Crystal record: Cs4Au2Cu2TeSe2S (P1)

Cs4Au2Cu2TeSe2S was built from Cs2AuCuSe2 (C2/m; itself a constructed crystal) by making a 1 + 1 superlattice of Se and Te (001) planes (on the ordered crystal's own axes), then replacing 50% of the Te by S in an ordered pattern.

How was it computed?
HSE06: hybrid DFT (our DFT code), gave the structure
r2SCAN: meta-GGA DFT (our DFT code), relaxed for itself

Computing times, on virtual CPUs of a shared AMD EPYC server
Method | k-points | One run
HSE06 (our DFT code) | 2×2×2 | 64 s on 2 CPUs
r2SCAN (our DFT code) | 3×3×3 | 2.8 min on 1 CPU
mBJ (VASP) | 3×3×3 | not given
M08-SO (VASP) | 2×2×2 | not given
One run is the wall time to compute the 12-atom cell from scratch, at fixed geometry with those k-points, plus any analysis of its bands, orbitals and charges, which differs between methods. Semilocal runs correct the energies, forces and stresses of HSE06 (our DFT code) for a coarse k-mesh, and a single run's time leaves them out.

Spin-orbit coupling is left out of the properties listed below, though the crystal holds Te. The formation energy's elemental references include the S8 molecule. The HSE06 k-mesh is coarse, which can put its gap about 0.05 eV off. A review of the runs doubts the band gap from M08-SO (VASP), as the step to a band edge, which was taken from another method's bands, may not hold here.

Where are the atoms?
data_Cs4Au2Cu2TeSe2S
_symmetry_space_group_name_H-M 'P1'
_symmetry_Int_Tables_number 1
_cell_length_a 7.816
_cell_length_b 7.822
_cell_length_c 8.375
_cell_angle_alpha 76.79
_cell_angle_beta 75.92
_cell_angle_gamma 89.17
loop_
_atom_site_label
_atom_site_fract_x
_atom_site_fract_y
_atom_site_fract_z
Cu1 0.0059 0.0036 0.9935
Cu2 0.4959 0.4974 0.0019
S1 0.3259 0.5544 0.2283
Te1 0.8206 0.0493 0.2625
Se1 0.1794 0.9431 0.7532
Se2 0.6734 0.4516 0.7541
Cs1 0.1977 0.4598 0.6903
Cs2 0.6838 0.9445 0.7388
Cs3 0.3101 0.0509 0.2902
Cs4 0.8066 0.5444 0.2902
Au1 0.2467 0.7457 0.0024
Au2 0.7541 0.2553 0.9945

What does the calculation predict?
Property | HSE06 | r2SCAN
Band gap (eV) | 2.48 | 1.72
Formation energy (eV/atom) | −0.853 | −0.865
Volume per atom (Å³) | 40.25 | 39.10
Bulk modulus (GPa) | 13 | 15

M08-SO typically makes a semiconductor's gap 1.7 eV too wide. The hybrid M08-SO in the program VASP disagrees on the band gap, giving 4.04 eV. r2SCAN-L in the program VASP has no result, as it failed a test of convergence.

What is known of its stability?
At 0 K, PBEsol in our DFT code finds a vibration that is very soft or unstable. Its HSE06 energy of mixing from Cs2AuCuTeSe and Cs2AuCuSeS in the Cm structure is +4 meV/atom.